Relaxed surfaces of Ag5Cu3Pt8 (R-3m)

Miller indices refer to the conventional cell with roughly a = 5.5 Å, c = 27.2 Å. A slab's termination, or an adsorbate's site, needn't be the most stable one. Unless it was free, the lattice is the bulk crystal's, which may come from another functional.

A (0001) slab (Ag5Cu3Pt8), relaxed in RPBE with the first 8 atoms held:
16
Lattice="5.6158 0 0 -2.8079 4.8634 0 0 0 21.3024" pbc="T T F"
Ag 0 0 5.899
Ag -1.401 2.433 5.959
Ag 1.401 2.433 5.959
Ag 0 4.86 5.959
Pt 1.386 0.8 8.382
Pt 4.23 0.8 8.382
Pt 2.808 3.263 8.382
Pt 0 3.242 8.451
Cu 0 1.629 10.622
Ag 2.808 1.621 10.623
Cu -1.397 4.049 10.622
Cu 1.397 4.049 10.622
Pt 0 0 12.746
Pt -1.379 2.446 12.844
Pt 1.379 2.446 12.844
Pt 0 4.834 12.844

A (0001) slab with O added as an adsorbate (Ag5Cu3OPt8), relaxed in RPBE with the first 8 atoms held:
17
Lattice="5.6158 0 0 -2.8079 4.8634 0 0 0 21.3024" pbc="T T F"
Ag 0 0 5.899
Ag -1.401 2.433 5.959
Ag 1.401 2.433 5.959
Ag 0 4.86 5.959
Pt 1.386 0.8 8.382
Pt 4.23 0.8 8.382
Pt 2.808 3.263 8.382
Pt 0 3.242 8.451
Cu -0.002 1.629 10.622
Ag 2.797 1.615 10.632
Cu -1.398 4.047 10.622
Cu 1.422 4.063 10.624
Pt -1.327 2.476 12.818
Pt 2.77 4.842 12.819
Pt 1.449 2.576 12.896
Pt 0.147 4.83 12.896
O 1.444 0.834 13.929

A (0001) slab with O added as an adsorbate (Ag5Cu3OPt8), relaxed in RPBE with the first 8 atoms held:
17
Lattice="5.6158 0 0 -2.8079 4.8634 0 0 0 21.3024" pbc="T T F"
Ag 0 0 5.899
Ag -1.401 2.433 5.959
Ag 1.401 2.433 5.959
Ag 0 4.86 5.959
Pt 1.386 0.8 8.382
Pt 4.23 0.8 8.382
Pt 2.808 3.263 8.382
Pt 0 3.242 8.451
Cu 0 1.636 10.608
Cu -1.391 4.045 10.608
Cu 1.391 4.045 10.608
Ag 2.808 1.621 10.658
Pt 0 0 12.749
Pt -1.301 2.491 12.907
Pt 1.301 2.491 12.907
Pt 0 4.745 12.907
O 2.808 1.621 13.95

A (0001) slab with OH added as an adsorbate (Ag5Cu3HOPt8), relaxed in RPBE with the first 8 atoms held:
18
Lattice="5.6158 0 0 -2.8079 4.8634 0 0 0 21.3024" pbc="T T F"
Pt -1.379 2.446 5.963
Pt 1.379 2.446 5.963
Pt 0 4.834 5.963
Pt 0 0 6.056
Cu 0 1.621 8.185
Ag 2.808 1.621 8.185
Cu -1.404 4.053 8.185
Cu 1.404 4.053 8.185
Pt 0 3.22 10.335
Pt 1.372 0.785 10.419
Pt 4.244 0.785 10.419
Pt 2.808 3.245 10.489
Ag 0 4.83 12.734
Ag 1.426 2.419 12.871
Ag 4.19 2.419 12.871
Ag 2.808 4.803 12.952
O 0 1.649 14.537
H 0 1.755 15.502

A (0001) slab with OH added as an adsorbate (Ag5Cu3HOPt8), relaxed in RPBE with the first 8 atoms held:
18
Lattice="5.6158 0 0 -2.8079 4.8634 0 0 0 21.3024" pbc="T T F"
Pt -1.379 2.446 5.963
Pt 1.379 2.446 5.963
Pt 0 4.834 5.963
Pt 0 0 6.056
Cu 0 1.621 8.185
Ag 2.808 1.621 8.185
Cu -1.404 4.053 8.185
Cu 1.404 4.053 8.185
Pt 0 3.242 10.337
Pt 1.387 0.801 10.441
Pt 4.229 0.801 10.441
Pt 2.808 3.261 10.441
Ag 0 0 12.861
Ag 2.808 0.021 12.858
Ag 1.423 2.42 12.858
Ag 4.193 2.42 12.858
O 0 3.244 14.527
H 0 3.253 15.498

A (0001) slab with OH added as an adsorbate (Ag5Cu3HOPt8), relaxed in RPBE with the first 8 atoms held:
18
Lattice="5.6158 0 0 -2.8079 4.8634 0 0 0 21.3024" pbc="T T F"
Ag 0 0 5.899
Ag -1.401 2.433 5.959
Ag 1.401 2.433 5.959
Ag 0 4.86 5.959
Pt 1.386 0.8 8.382
Pt 4.23 0.8 8.382
Pt 2.808 3.263 8.382
Pt 0 3.242 8.451
Cu 0.028 1.64 10.633
Ag 2.778 1.637 10.637
Cu -1.382 4.039 10.604
Cu 1.4 4.02 10.631
Pt -2.771 4.837 12.72
Pt -1.335 2.419 12.814
Pt 0.041 4.805 12.816
Pt 1.432 2.41 12.993
O 1.489 2.383 15.002
H 0.818 3.019 15.313
